Relaxed structures from a DFT study of these cases:
- a single Cu adatom on Si(111), with one CH3 on each top Si atom
- a 2-atom Cu cluster on Si(111), with one CH3 on each top Si atom
- a 3-atom Cu cluster on Si(111), with one CH3 on each top Si atom
- a 4-atom Cu cluster on Si(111), with one CH3 on each top Si atom
- a 5-atom Cu cluster on Si(111), with one CH3 on each top Si atom
- a 6-atom Cu cluster on Si(111), with one CH3 on each top Si atom

They can include metastable forms and reference structures, such as a clean host or a free molecule. Learned potentials proposed many of the starting structures, and made any amorphous part.

A slab (C9Cu5H36Si54, net moment 1 μB), relaxed in PBEsol with the first 27 atoms held:
104
Lattice="11.531 0 0 -5.7655 9.9861 0 0 0 29.4" pbc="T T F"
H 1.919 1.111 2
H 5.762 1.111 2
H 9.606 1.111 2
H -0.003 4.44 2
H 3.841 4.44 2
H 7.684 4.44 2
H -1.925 7.769 2
H 1.919 7.769 2
H 5.762 7.769 2
Si 1.919 1.111 3.496
Si 5.762 1.111 3.496
Si 9.606 1.111 3.496
Si -0.003 4.44 3.496
Si 3.841 4.44 3.496
Si 7.684 4.44 3.496
Si -1.925 7.769 3.496
Si 1.919 7.769 3.496
Si 5.762 7.769 3.496
Si 3.841 0.002 4.28
Si 7.684 0.002 4.28
Si 11.528 0.002 4.28
Si 1.919 3.33 4.28
Si 5.762 3.33 4.28
Si 9.606 3.33 4.28
Si -0.003 6.659 4.28
Si 3.841 6.659 4.28
Si 7.684 6.659 4.28
Si 3.84 0.002 6.626
Si 7.684 0.003 6.626
Si 1.921 3.33 6.625
Si 5.762 3.331 6.626
Si 9.604 3.33 6.626
Si -0.004 6.662 6.626
Si 3.844 6.664 6.623
Si 7.683 6.659 6.625
Si 5.762 9.983 6.624
Si -0.003 2.217 7.396
Si 3.841 2.22 7.407
Si 7.683 2.221 7.41
Si -1.926 5.55 7.406
Si 5.761 5.55 7.406
Si 1.922 5.554 7.394
Si -3.846 8.878 7.408
Si -0.003 8.88 7.408
Si 3.839 8.881 7.412
Si -0.005 2.2 9.741
Si 1.934 5.563 9.739
Si 3.84 2.221 9.754
Si 7.68 2.224 9.758
Si -1.942 5.558 9.755
Si 5.76 5.553 9.752
Si -3.849 8.877 9.755
Si -0.005 8.882 9.756
Si 3.838 8.88 9.761
Si 1.922 1.109 10.546
Si 5.76 1.114 10.548
Si 0.002 4.438 10.462
Si 3.842 4.439 10.544
Si -1.925 7.775 10.548
Si 5.76 7.77 10.548
Si 9.599 1.115 10.552
Si 7.675 4.44 10.551
Si 1.913 7.774 10.555
C 0.088 4.429 12.386
C 3.832 4.44 12.449
C 1.924 1.094 12.45
C 5.759 1.118 12.452
C 9.626 1.118 12.457
C 7.642 4.452 12.452
C -1.921 7.777 12.451
C 1.921 7.785 12.461
C 5.758 7.764 12.452
H -0.575 3.588 12.723
H 1.132 4.26 12.695
H -0.264 5.449 12.703
H 1.297 0.275 12.836
H 5.123 0.311 12.847
H 2.944 0.948 12.837
H 10.643 0.916 12.831
H 6.777 0.973 12.846
H 5.379 2.074 12.843
H 3.221 3.612 12.844
H 6.997 3.649 12.84
H 4.852 4.32 12.845
H 3.424 5.383 12.846
H 7.255 5.411 12.831
H 5.116 6.958 12.841
H 2.939 7.62 12.849
H -2.272 8.743 12.845
H 5.379 8.719 12.849
H 1.567 8.755 12.843
H 8.961 0.34 12.861
H 1.539 2.036 12.869
H 9.3 2.086 12.877
H 8.643 4.308 12.898
H -2.573 6.988 12.862
H 1.268 7.006 12.889
H -0.908 7.603 12.853
H 6.773 7.611 12.85
Cu -0.6 4.59 14.364
Cu -1.445 2.804 15.723
Cu -0.663 6.6 15.665
Cu -2.354 4.968 15.841
Cu -0.099 4.519 16.613

A slab (C9Cu5H36Si54, net moment 1 μB), relaxed in rev-vdW-DF2 with the first 27 atoms held:
104
Lattice="11.531 0 0 -5.7655 9.9861 0 0 0 29.4" pbc="T T F"
H 1.919 1.111 2
H 5.762 1.111 2
H 9.606 1.111 2
H -0.003 4.44 2
H 3.841 4.44 2
H 7.684 4.44 2
H -1.925 7.769 2
H 1.919 7.769 2
H 5.762 7.769 2
Si 1.919 1.111 3.496
Si 5.762 1.111 3.496
Si 9.606 1.111 3.496
Si -0.003 4.44 3.496
Si 3.841 4.44 3.496
Si 7.684 4.44 3.496
Si -1.925 7.769 3.496
Si 1.919 7.769 3.496
Si 5.762 7.769 3.496
Si 3.841 0.002 4.28
Si 7.684 0.002 4.28
Si 11.528 0.002 4.28
Si 1.919 3.33 4.28
Si 5.762 3.33 4.28
Si 9.606 3.33 4.28
Si -0.003 6.659 4.28
Si 3.841 6.659 4.28
Si 7.684 6.659 4.28
Si 3.84 0.001 6.638
Si 7.684 0.002 6.637
Si 1.92 3.329 6.636
Si 5.761 3.33 6.637
Si 9.604 3.329 6.636
Si -0.004 6.661 6.636
Si 3.843 6.661 6.635
Si 7.68 6.659 6.636
Si 5.763 9.982 6.635
Si -0.003 2.216 7.419
Si 3.841 2.22 7.432
Si 7.682 2.22 7.43
Si 5.76 5.548 7.434
Si -1.928 5.55 7.423
Si 1.921 5.551 7.419
Si -3.846 8.876 7.433
Si -0.004 8.88 7.431
Si 3.84 8.879 7.432
Si -0.001 2.201 9.774
Si 3.841 2.22 9.79
Si 7.68 2.22 9.787
Si 5.758 5.55 9.792
Si -1.943 5.557 9.778
Si 1.933 5.56 9.775
Si -3.847 8.874 9.792
Si -0.005 8.879 9.789
Si 3.843 8.879 9.79
Si -0.003 4.438 10.503
Si 1.922 1.107 10.587
Si 5.761 1.111 10.589
Si 9.601 1.113 10.584
Si 3.838 4.437 10.592
Si 7.677 4.436 10.586
Si -1.923 7.77 10.592
Si 1.918 7.774 10.584
Si 5.761 7.768 10.592
C 0.012 4.413 12.443
C 1.92 1.1 12.502
C 5.761 1.116 12.504
C 9.604 1.123 12.498
C 3.819 4.441 12.508
C 7.695 4.449 12.497
C -1.915 7.756 12.507
C 1.922 7.777 12.497
C 5.761 7.763 12.507
H -0.64 3.57 12.745
H 1.048 4.266 12.789
H -0.389 5.408 12.752
H 1.292 0.287 12.892
H 5.136 0.303 12.9
H 8.933 0.346 12.892
H 10.611 0.93 12.896
H 2.937 0.956 12.893
H 6.777 0.986 12.902
H 1.537 2.046 12.911
H 5.367 2.065 12.896
H 9.263 2.089 12.9
H 3.205 3.619 12.902
H 7.054 3.661 12.919
H 4.834 4.321 12.912
H 8.71 4.287 12.893
H 3.411 5.384 12.901
H 7.346 5.414 12.891
H -2.521 6.932 12.909
H 1.298 6.97 12.91
H 5.132 6.951 12.899
H -0.897 7.638 12.907
H 2.938 7.646 12.895
H 6.777 7.623 12.902
H -2.321 8.696 12.911
H 1.527 8.727 12.886
H 5.373 8.712 12.905
Cu -0.421 4.632 14.57
Cu -0.175 6.651 15.913
Cu -1.225 2.857 16.038
Cu -1.963 5.113 16.285
Cu 0.392 4.482 16.746

A slab (C9Cu6H36Si54), relaxed in r2SCAN+rVV10 with the first 27 atoms held:
105
Lattice="11.531 0 0 -5.7655 9.9861 0 0 0 29.4" pbc="T T F"
H 1.919 1.111 2
H 5.762 1.111 2
H 9.606 1.111 2
H -0.003 4.44 2
H 3.841 4.44 2
H 7.684 4.44 2
H -1.925 7.769 2
H 1.919 7.769 2
H 5.762 7.769 2
Si 1.919 1.111 3.496
Si 5.762 1.111 3.496
Si 9.606 1.111 3.496
Si -0.003 4.44 3.496
Si 3.841 4.44 3.496
Si 7.684 4.44 3.496
Si -1.925 7.769 3.496
Si 1.919 7.769 3.496
Si 5.762 7.769 3.496
Si 3.841 0.002 4.28
Si 7.684 0.002 4.28
Si 11.528 0.002 4.28
Si 1.919 3.33 4.28
Si 5.762 3.33 4.28
Si 9.606 3.33 4.28
Si -0.003 6.659 4.28
Si 3.841 6.659 4.28
Si 7.684 6.659 4.28
Si -0.002 0.004 6.633
Si 3.833 0.007 6.631
Si 7.681 0.006 6.634
Si 1.917 3.325 6.63
Si 5.759 3.333 6.635
Si 9.603 3.332 6.635
Si -0.009 6.66 6.633
Si 3.839 6.66 6.634
Si 7.681 6.66 6.635
Si -0.008 2.223 7.427
Si 3.837 2.224 7.432
Si 7.679 2.225 7.428
Si 1.912 5.544 7.41
Si -1.931 5.552 7.429
Si 5.757 5.552 7.43
Si -3.851 8.88 7.43
Si -0.014 8.885 7.414
Si 3.839 8.884 7.42
Si -0.001 2.228 9.782
Si 3.838 2.227 9.788
Si 7.676 2.231 9.783
Si 1.913 5.529 9.758
Si -1.932 5.555 9.784
Si 5.756 5.554 9.784
Si -3.85 8.885 9.785
Si -0.025 8.895 9.763
Si 3.85 8.89 9.773
Si 1.905 7.766 10.479
Si 1.915 1.117 10.587
Si 5.757 1.119 10.588
Si 9.6 1.126 10.569
Si -0.015 4.447 10.585
Si 3.834 4.448 10.588
Si 7.675 4.449 10.587
Si -1.932 7.772 10.585
Si 5.759 7.773 10.583
C 1.843 7.721 12.393
C 1.906 1.11 12.491
C 5.743 1.123 12.491
C 9.596 1.12 12.485
C -0.021 4.429 12.491
C 7.664 4.447 12.491
C 3.805 4.458 12.491
C -1.925 7.771 12.492
C 5.754 7.774 12.487
H 2.493 6.909 12.742
H 0.806 7.556 12.697
H 2.207 8.721 12.718
H 2.522 0.297 12.882
H 6.364 0.332 12.919
H 10.199 0.287 12.861
H 0.895 0.979 12.882
H 4.731 0.986 12.877
H 8.573 1.008 12.86
H 2.299 2.047 12.889
H 10.005 2.05 12.883
H 6.116 2.073 12.879
H 0.573 3.598 12.876
H 4.415 3.649 12.897
H 8.263 3.626 12.889
H -1.037 4.319 12.873
H 2.79 4.328 12.873
H 6.65 4.34 12.88
H 0.39 5.349 12.912
H 4.189 5.395 12.901
H 8.074 5.379 12.885
H -1.338 6.938 12.885
H 6.371 6.964 12.882
H 4.747 7.642 12.894
H -2.939 7.674 12.886
H -1.5 8.694 12.89
H 6.144 8.714 12.883
Cu 2.094 8.091 14.524
Cu 9.103 0.093 15.077
Cu 4.214 7.898 15.627
Cu 0.372 7.577 16.08
Cu 2.484 6.433 16.178
Cu 2.233 8.829 16.677

A slab (C9Cu6H36Si54), relaxed in r2SCAN+rVV10 with the first 27 atoms held:
105
Lattice="11.531 0 0 -5.7655 9.9861 0 0 0 29.4" pbc="T T F"
H 1.919 1.111 2
H 5.762 1.111 2
H 9.606 1.111 2
H -0.003 4.44 2
H 3.841 4.44 2
H 7.684 4.44 2
H -1.925 7.769 2
H 1.919 7.769 2
H 5.762 7.769 2
Si 1.919 1.111 3.496
Si 5.762 1.111 3.496
Si 9.606 1.111 3.496
Si -0.003 4.44 3.496
Si 3.841 4.44 3.496
Si 7.684 4.44 3.496
Si -1.925 7.769 3.496
Si 1.919 7.769 3.496
Si 5.762 7.769 3.496
Si 3.841 0.002 4.28
Si 7.684 0.002 4.28
Si 11.528 0.002 4.28
Si 1.919 3.33 4.28
Si 5.762 3.33 4.28
Si 9.606 3.33 4.28
Si -0.003 6.659 4.28
Si 3.841 6.659 4.28
Si 7.684 6.659 4.28
Si 3.837 0.003 6.635
Si 11.525 0.004 6.635
Si 1.915 3.332 6.635
Si 5.757 3.33 6.634
Si 9.604 3.33 6.633
Si 0 6.665 6.629
Si 3.836 6.663 6.633
Si 7.682 6.663 6.634
Si 1.916 9.983 6.631
Si -0.008 2.224 7.43
Si 3.834 2.223 7.428
Si 7.678 2.216 7.414
Si -1.922 5.556 7.41
Si 1.914 5.553 7.427
Si 5.754 5.554 7.419
Si -3.852 8.882 7.43
Si -0.009 8.882 7.431
Si 3.837 8.882 7.431
Si -0.009 2.226 9.785
Si 3.832 2.221 9.783
Si 7.676 2.204 9.764
Si -1.909 5.57 9.757
Si 1.908 5.561 9.782
Si 5.745 5.565 9.772
Si -3.853 8.885 9.785
Si -0.01 8.884 9.786
Si 3.835 8.884 9.787
Si 7.688 4.444 10.477
Si 1.907 1.117 10.587
Si 5.75 1.117 10.588
Si 9.599 1.119 10.586
Si -0.011 4.445 10.585
Si 3.826 4.444 10.567
Si -1.936 7.777 10.588
Si 1.91 7.779 10.587
Si 5.756 7.779 10.587
C 7.75 4.441 12.391
C 1.9 1.109 12.491
C 5.74 1.105 12.49
C 9.582 1.13 12.493
C 3.818 4.445 12.484
C -0.004 4.451 12.49
C -1.944 7.752 12.491
C 1.904 7.777 12.491
C 5.742 7.772 12.492
H 8.418 3.632 12.704
H 6.699 4.261 12.713
H 8.12 5.413 12.73
H 2.498 0.285 12.885
H 6.36 0.297 12.882
H 10.159 0.294 12.895
H 0.885 0.999 12.879
H 4.728 0.96 12.874
H 8.565 1.052 12.885
H 2.31 2.038 12.892
H 6.116 2.038 12.919
H 10.018 2.051 12.887
H 0.608 3.632 12.876
H 4.423 3.611 12.861
H -1.006 4.337 12.909
H 2.805 4.338 12.875
H 0.408 5.385 12.876
H 4.239 5.383 12.863
H -1.333 6.935 12.88
H 2.521 6.968 12.888
H 6.352 6.963 12.904
H -2.952 7.627 12.892
H 0.893 7.65 12.882
H 4.729 7.645 12.879
H -1.544 8.684 12.896
H 2.297 8.717 12.884
H 6.134 8.71 12.889
Cu 7.28 4.298 14.511
Cu 4.936 4.421 15.054
Cu 6.446 6.176 15.738
Cu 8.527 2.909 15.984
Cu -2.982 5.299 16.248
Cu 6.543 3.922 16.637

A slab (C9Cu6H36Si54), relaxed in r2SCAN+rVV10 with the first 27 atoms held:
105
Lattice="11.531 0 0 -5.7655 9.9861 0 0 0 29.4" pbc="T T F"
H 1.919 1.111 2
H 5.762 1.111 2
H 9.606 1.111 2
H -0.003 4.44 2
H 3.841 4.44 2
H 7.684 4.44 2
H -1.925 7.769 2
H 1.919 7.769 2
H 5.762 7.769 2
Si 1.919 1.111 3.496
Si 5.762 1.111 3.496
Si 9.606 1.111 3.496
Si -0.003 4.44 3.496
Si 3.841 4.44 3.496
Si 7.684 4.44 3.496
Si -1.925 7.769 3.496
Si 1.919 7.769 3.496
Si 5.762 7.769 3.496
Si 3.841 0.002 4.28
Si 7.684 0.002 4.28
Si 11.528 0.002 4.28
Si 1.919 3.33 4.28
Si 5.762 3.33 4.28
Si 9.606 3.33 4.28
Si -0.003 6.659 4.28
Si 3.841 6.659 4.28
Si 7.684 6.659 4.28
Si 3.839 0 6.627
Si 7.685 0.003 6.627
Si 11.527 0.002 6.629
Si -1.923 3.334 6.624
Si 1.913 3.331 6.625
Si 5.76 3.332 6.627
Si -0.003 6.655 6.624
Si 3.84 6.659 6.629
Si 7.683 6.659 6.629
Si -0.006 2.221 7.415
Si 3.833 2.222 7.402
Si 7.688 2.226 7.401
Si 1.919 5.548 7.415
Si 5.761 5.55 7.416
Si -1.925 5.551 7.415
Si -3.848 8.878 7.415
Si -0.002 8.871 7.402
Si 3.84 8.878 7.416
Si 3.833 2.224 9.744
Si 7.689 2.227 9.744
Si -0.001 8.871 9.744
Si -0.012 2.223 9.766
Si 1.922 5.543 9.766
Si -1.92 5.557 9.766
Si 5.759 5.551 9.766
Si -3.847 8.876 9.766
Si 3.843 8.881 9.767
Si 1.913 1.112 10.542
Si 5.762 1.111 10.491
Si 7.687 4.444 10.543
Si 1.921 7.765 10.544
Si 9.598 1.113 10.561
Si -0.003 4.441 10.56
Si 3.843 4.433 10.56
Si -1.92 7.775 10.56
Si 5.763 7.769 10.56
C 5.763 1.111 12.376
C 1.913 1.11 12.461
C 9.584 1.119 12.466
C -0.005 4.441 12.466
C 3.844 4.42 12.466
C 7.685 4.445 12.462
C -1.911 7.783 12.465
C 1.919 7.766 12.462
C 5.762 7.767 12.467
H 5.151 0.302 12.783
H 2.951 1.004 12.817
H 6.769 0.986 12.783
H 5.368 2.045 12.784
H 7.075 3.6 12.822
H 1.493 8.716 12.821
H 1.322 0.278 12.851
H 8.959 0.317 12.865
H 10.59 0.991 12.87
H 1.504 2.044 12.853
H 9.186 2.058 12.858
H -0.613 3.623 12.859
H 3.23 3.606 12.859
H 1.007 4.324 12.86
H 4.851 4.281 12.866
H 8.698 4.335 12.854
H -0.409 5.375 12.859
H 3.452 5.356 12.868
H 7.258 5.372 12.85
H 1.314 6.945 12.852
H 5.169 6.937 12.858
H -2.526 6.976 12.868
H -0.899 7.66 12.859
H 2.934 7.67 12.853
H 6.776 7.668 12.86
H -2.294 8.725 12.864
H 5.339 8.694 12.861
Cu 3.174 1.1 14.93
Cu 7.035 3.357 14.955
Cu 1.291 8.863 14.961
Cu 7.114 1.118 15.517
Cu 5.066 2.288 15.52
Cu -0.689 9.916 15.519

A slab (C9Cu6H36Si54), relaxed in r2SCAN+rVV10 with the first 27 atoms held:
105
Lattice="11.531 0 0 -5.7655 9.9861 0 0 0 29.4" pbc="T T F"
H 1.919 1.111 2
H 5.762 1.111 2
H 9.606 1.111 2
H -0.003 4.44 2
H 3.841 4.44 2
H 7.684 4.44 2
H -1.925 7.769 2
H 1.919 7.769 2
H 5.762 7.769 2
Si 1.919 1.111 3.496
Si 5.762 1.111 3.496
Si 9.606 1.111 3.496
Si -0.003 4.44 3.496
Si 3.841 4.44 3.496
Si 7.684 4.44 3.496
Si -1.925 7.769 3.496
Si 1.919 7.769 3.496
Si 5.762 7.769 3.496
Si 3.841 0.002 4.28
Si 7.684 0.002 4.28
Si 11.528 0.002 4.28
Si 1.919 3.33 4.28
Si 5.762 3.33 4.28
Si 9.606 3.33 4.28
Si -0.003 6.659 4.28
Si 3.841 6.659 4.28
Si 7.684 6.659 4.28
Si 7.686 0.001 6.629
Si 11.528 0.002 6.626
Si 1.922 3.331 6.626
Si 5.769 3.33 6.624
Si 9.604 3.333 6.623
Si -0.002 6.658 6.629
Si 3.842 6.658 6.629
Si 7.684 6.654 6.624
Si -1.923 9.985 6.627
Si -0.007 2.225 7.398
Si 3.849 2.221 7.399
Si 7.688 2.22 7.413
Si -1.924 5.55 7.414
Si 1.921 5.549 7.415
Si 5.763 5.547 7.413
Si -3.847 8.87 7.399
Si -0.001 8.877 7.414
Si 3.843 8.877 7.414
Si -0.006 2.227 9.74
Si 3.852 2.222 9.742
Si -3.846 8.869 9.742
Si 7.698 2.221 9.764
Si 1.924 5.548 9.766
Si 5.762 5.54 9.764
Si -1.925 5.554 9.765
Si 0 8.873 9.765
Si 3.841 8.879 9.765
Si 1.921 1.111 10.483
Si 5.773 1.11 10.537
Si -0.002 4.441 10.546
Si 5.764 7.761 10.54
Si 9.62 1.111 10.558
Si 3.841 4.431 10.558
Si 7.688 4.439 10.558
Si -1.926 7.773 10.557
Si 1.923 7.767 10.559
C 1.914 1.115 12.366
C 5.772 1.107 12.457
C 9.631 1.119 12.462
C -0.006 4.445 12.463
C 3.838 4.419 12.463
C 7.685 4.437 12.464
C -1.937 7.778 12.462
C 1.925 7.768 12.466
C 5.765 7.761 12.459
H 2.521 0.305 12.779
H 6.366 0.279 12.848
H 0.906 0.994 12.771
H 4.727 0.99 12.799
H 2.31 2.048 12.773
H 6.171 2.046 12.848
H 0.6 3.605 12.839
H 6.374 6.941 12.846
H 6.189 8.717 12.812
H 10.253 0.315 12.864
H 8.625 0.994 12.867
H 10.034 2.056 12.853
H 4.446 3.601 12.858
H 8.293 3.618 12.856
H -1.021 4.337 12.851
H 2.83 4.287 12.863
H 6.673 4.32 12.857
H 0.417 5.374 12.851
H 4.236 5.353 12.866
H 8.091 5.371 12.858
H 2.519 6.94 12.858
H -1.321 6.972 12.864
H -2.949 7.653 12.856
H 0.913 7.67 12.862
H 4.751 7.663 12.853
H -1.557 8.72 12.864
H 2.349 8.696 12.857
Cu 4.517 1.123 14.808
Cu -5.05 8.824 14.874
Cu 0.637 3.302 15.003
Cu 0.609 1.053 15.523
Cu 2.636 2.264 15.518
Cu -3.095 9.894 15.494

A slab (C9Cu6H36Si54), relaxed in r2SCAN+rVV10 with the first 27 atoms held:
105
Lattice="11.531 0 0 -5.7655 9.9861 0 0 0 29.4" pbc="T T F"
H 1.919 1.111 2
H 5.762 1.111 2
H 9.606 1.111 2
H -0.003 4.44 2
H 3.841 4.44 2
H 7.684 4.44 2
H -1.925 7.769 2
H 1.919 7.769 2
H 5.762 7.769 2
Si 1.919 1.111 3.496
Si 5.762 1.111 3.496
Si 9.606 1.111 3.496
Si -0.003 4.44 3.496
Si 3.841 4.44 3.496
Si 7.684 4.44 3.496
Si -1.925 7.769 3.496
Si 1.919 7.769 3.496
Si 5.762 7.769 3.496
Si 3.841 0.002 4.28
Si 7.684 0.002 4.28
Si 11.528 0.002 4.28
Si 1.919 3.33 4.28
Si 5.762 3.33 4.28
Si 9.606 3.33 4.28
Si -0.003 6.659 4.28
Si 3.841 6.659 4.28
Si 7.684 6.659 4.28
Si 3.837 0.005 6.627
Si 7.684 0.004 6.631
Si 11.529 0 6.63
Si -1.924 3.331 6.63
Si 1.922 3.324 6.624
Si 5.762 3.331 6.629
Si -0.006 6.659 6.629
Si 3.842 6.658 6.63
Si 7.684 6.659 6.63
Si -0.001 2.22 7.41
Si 3.842 2.222 7.419
Si 7.684 2.223 7.413
Si -1.926 5.55 7.417
Si 1.917 5.542 7.398
Si 5.763 5.549 7.416
Si -3.845 8.878 7.415
Si -0.008 8.882 7.404
Si 3.84 8.88 7.415
Si 1.921 5.526 9.742
Si 0.01 2.226 9.759
Si 3.844 2.224 9.772
Si 7.678 2.229 9.764
Si 5.762 5.549 9.767
Si -1.925 5.551 9.769
Si -3.842 8.88 9.765
Si -0.018 8.888 9.751
Si 3.852 8.881 9.77
Si 9.61 1.125 10.529
Si 1.908 7.756 10.475
Si 1.924 1.11 10.562
Si 5.765 1.113 10.566
Si -0.005 4.441 10.56
Si 3.843 4.443 10.566
Si 7.684 4.445 10.564
Si -1.925 7.768 10.564
Si 5.772 7.766 10.557
C 1.823 7.678 12.386
C 1.93 1.107 12.467
C 5.763 1.129 12.469
C 9.629 1.157 12.451
C -0.007 4.415 12.466
C 3.821 4.459 12.47
C 7.678 4.451 12.469
C -1.915 7.769 12.47
C 5.785 7.77 12.461
H 2.484 6.876 12.739
H 0.789 7.486 12.678
H 2.155 8.687 12.738
H 10.243 0.319 12.817
H 8.594 1.058 12.821
H 10.048 2.093 12.823
H 0.579 3.577 12.847
H -1.024 4.315 12.849
H 2.545 0.291 12.852
H 6.376 0.333 12.9
H 0.923 0.98 12.87
H 4.751 1.004 12.861
H 2.332 2.042 12.861
H 6.148 2.076 12.851
H 4.429 3.648 12.875
H 8.265 3.624 12.872
H 2.807 4.334 12.854
H 6.663 4.358 12.859
H 0.414 5.328 12.891
H 4.212 5.395 12.876
H 8.1 5.379 12.858
H -1.355 6.918 12.864
H 6.385 6.948 12.855
H -2.93 7.705 12.865
H 4.776 7.662 12.876
H -1.459 8.678 12.868
H 6.198 8.703 12.852
Cu 2.185 8.129 14.492
Cu 9.19 0.232 14.665
Cu 4.401 8.136 15.428
Cu 2.771 6.706 16.285
Cu 0.641 7.796 16.258
Cu 2.505 9.166 16.502

A slab (C9Cu6H36Si54), relaxed in r2SCAN+rVV10 with the first 27 atoms held:
105
Lattice="11.531 0 0 -5.7655 9.9861 0 0 0 29.4" pbc="T T F"
H 1.919 1.111 2
H 5.762 1.111 2
H 9.606 1.111 2
H -0.003 4.44 2
H 3.841 4.44 2
H 7.684 4.44 2
H -1.925 7.769 2
H 1.919 7.769 2
H 5.762 7.769 2
Si 1.919 1.111 3.496
Si 5.762 1.111 3.496
Si 9.606 1.111 3.496
Si -0.003 4.44 3.496
Si 3.841 4.44 3.496
Si 7.684 4.44 3.496
Si -1.925 7.769 3.496
Si 1.919 7.769 3.496
Si 5.762 7.769 3.496
Si 3.841 0.002 4.28
Si 7.684 0.002 4.28
Si 11.528 0.002 4.28
Si 1.919 3.33 4.28
Si 5.762 3.33 4.28
Si 9.606 3.33 4.28
Si -0.003 6.659 4.28
Si 3.841 6.659 4.28
Si 7.684 6.659 4.28
Si 3.84 0 6.629
Si 11.529 0.002 6.63
Si 1.918 3.331 6.629
Si 5.761 3.329 6.63
Si 9.608 3.328 6.628
Si 0.002 6.665 6.623
Si 3.841 6.662 6.629
Si 7.684 6.66 6.629
Si 1.918 9.983 6.627
Si -0.002 2.22 7.416
Si 3.839 2.219 7.413
Si 7.684 2.216 7.404
Si 5.761 5.549 7.412
Si -1.917 5.552 7.396
Si 1.918 5.552 7.408
Si -3.847 8.878 7.416
Si -0.004 8.88 7.418
Si 3.841 8.88 7.416
Si -1.904 5.564 9.739
Si -0.003 2.22 9.767
Si 3.837 2.213 9.762
Si 7.684 2.202 9.751
Si 1.909 5.559 9.757
Si 5.755 5.559 9.765
Si -3.846 8.879 9.767
Si -0.006 8.881 9.77
Si 3.84 8.881 9.767
Si 3.827 4.438 10.527
Si 7.702 4.438 10.469
Si 1.916 1.11 10.563
Si 5.76 1.113 10.564
Si 9.608 1.112 10.563
Si -0.002 4.439 10.558
Si -1.927 7.77 10.564
Si 1.918 7.774 10.561
Si 5.762 7.776 10.562
C 3.79 4.437 12.449
C 7.804 4.435 12.381
C 1.914 1.102 12.467
C 5.751 1.105 12.466
C 9.6 1.126 12.47
C 0.019 4.45 12.464
C -1.929 7.748 12.468
C 1.918 7.78 12.466
C 5.753 7.777 12.466
H 8.474 3.628 12.691
H 6.754 4.248 12.724
H 8.178 5.406 12.719
H 0.611 3.618 12.849
H 4.387 3.583 12.813
H 2.768 4.336 12.818
H 0.453 5.376 12.846
H 4.214 5.382 12.82
H 2.506 0.272 12.858
H 6.366 0.294 12.859
H 10.169 0.284 12.869
H 0.899 0.997 12.855
H 4.738 0.965 12.851
H 8.584 1.06 12.866
H 2.33 2.026 12.872
H 6.133 2.035 12.896
H 10.049 2.041 12.862
H -0.984 4.36 12.887
H -1.319 6.929 12.855
H 2.529 6.971 12.868
H 6.346 6.956 12.881
H -2.936 7.627 12.873
H 0.906 7.661 12.859
H 4.738 7.672 12.855
H -1.523 8.678 12.87
H 2.316 8.72 12.852
H 6.165 8.707 12.863
Cu 7.229 4.371 14.485
Cu 4.798 4.433 14.655
Cu 6.148 6.229 15.555
Cu 8.256 3.048 16.163
Cu 8.19 5.432 16.359
Cu 6.155 3.998 16.472

A slab (C9Cu6H36Si54), relaxed in PBEsol with the first 27 atoms held:
105
Lattice="11.531 0 0 -5.7655 9.9861 0 0 0 29.4" pbc="T T F"
H 1.919 1.111 2
H 5.762 1.111 2
H 9.606 1.111 2
H -0.003 4.44 2
H 3.841 4.44 2
H 7.684 4.44 2
H -1.925 7.769 2
H 1.919 7.769 2
H 5.762 7.769 2
Si 1.919 1.111 3.496
Si 5.762 1.111 3.496
Si 9.606 1.111 3.496
Si -0.003 4.44 3.496
Si 3.841 4.44 3.496
Si 7.684 4.44 3.496
Si -1.925 7.769 3.496
Si 1.919 7.769 3.496
Si 5.762 7.769 3.496
Si 3.841 0.002 4.28
Si 7.684 0.002 4.28
Si 11.528 0.002 4.28
Si 1.919 3.33 4.28
Si 5.762 3.33 4.28
Si 9.606 3.33 4.28
Si -0.003 6.659 4.28
Si 3.841 6.659 4.28
Si 7.684 6.659 4.28
Si 3.839 0.001 6.628
Si 7.684 0.002 6.629
Si 11.525 0.004 6.628
Si 1.919 3.333 6.627
Si 5.766 3.333 6.625
Si 9.601 3.336 6.624
Si -0.004 6.66 6.629
Si 3.838 6.66 6.63
Si 7.682 6.655 6.625
Si -0.01 2.229 7.399
Si 3.846 2.223 7.399
Si 7.684 2.221 7.411
Si 1.916 5.55 7.415
Si -1.926 5.552 7.414
Si 5.759 5.551 7.413
Si -3.851 8.873 7.4
Si -0.005 8.88 7.412
Si 3.84 8.879 7.414
Si -0.012 2.231 9.742
Si 3.847 2.225 9.744
Si -3.851 8.871 9.745
Si 7.694 2.224 9.761
Si 5.756 5.543 9.764
Si -1.929 5.556 9.765
Si 1.917 5.55 9.766
Si -0.006 8.875 9.763
Si 3.836 8.881 9.766
Si 1.914 1.115 10.486
Si 5.768 1.113 10.535
Si 5.758 7.765 10.545
Si 9.612 1.114 10.557
Si -0.008 4.443 10.553
Si 3.834 4.435 10.557
Si 7.681 4.442 10.552
Si -1.933 7.775 10.557
Si 1.916 7.769 10.554
C 1.902 1.125 12.371
C 5.764 1.109 12.461
C 9.614 1.127 12.461
C 3.831 4.431 12.462
C 7.674 4.438 12.457
C -0.026 4.459 12.473
C -1.945 7.772 12.461
C 1.914 7.773 12.459
C 5.755 7.758 12.469
H 2.537 0.329 12.8
H 0.887 0.973 12.782
H 4.7 0.951 12.777
H 2.269 2.081 12.786
H -1.054 4.323 12.848
H 6.656 4.285 12.846
H 6.154 8.744 12.822
H 6.39 0.29 12.851
H 10.271 0.344 12.876
H 8.601 0.961 12.858
H 6.131 2.072 12.85
H 9.978 2.09 12.854
H 0.607 3.63 12.873
H 4.474 3.631 12.864
H 8.313 3.633 12.852
H 2.819 4.259 12.866
H 0.366 5.415 12.856
H 4.195 5.389 12.86
H 8.049 5.394 12.855
H 6.397 6.947 12.851
H -1.292 6.982 12.861
H 2.54 6.958 12.855
H -2.961 7.601 12.854
H 0.894 7.638 12.853
H 4.733 7.625 12.86
H -1.605 8.735 12.878
H 2.307 8.725 12.852
Cu 4.535 1.085 14.697
Cu -5.034 8.84 14.773
Cu 0.704 3.299 14.958
Cu -3.071 9.875 15.432
Cu 0.649 1.051 15.473
Cu 2.689 2.239 15.469
